Relaxed crystal structures

ErInO3 (P63cm), relaxed in HSE06:
{"group": "P6_3cm", "cell": {"a": 6.236, "c": 12.179}, "sites": [["Er", "2a", 0, 0, 0], ["Er", "4b", "1/3", "2/3", 0.0357], ["In", "6c", 0.3334, 0, 0.27], ["O", "2a", 0, 0, 0.3038], ["O", "4b", "1/3", "2/3", 0.24], ["O", "6c", 0.3048, 0, 0.0979], ["O", "6c", 0.364, 0, 0.4399]]}

TlLuO3 (P63cm), relaxed in HSE06:
{"group": "P6_3cm", "cell": {"a": 6.366, "c": 12.268}, "sites": [["Lu", "2a", 0, 0, 0], ["Lu", "4b", "1/3", "2/3", 0.0326], ["Tl", "6c", 0.3334, 0, 0.2671], ["O", "2a", 0, 0, 0.3131], ["O", "4b", "1/3", "2/3", 0.224], ["O", "6c", 0.3008, 0, 0.0904], ["O", "6c", 0.3722, 0, 0.4401]]}
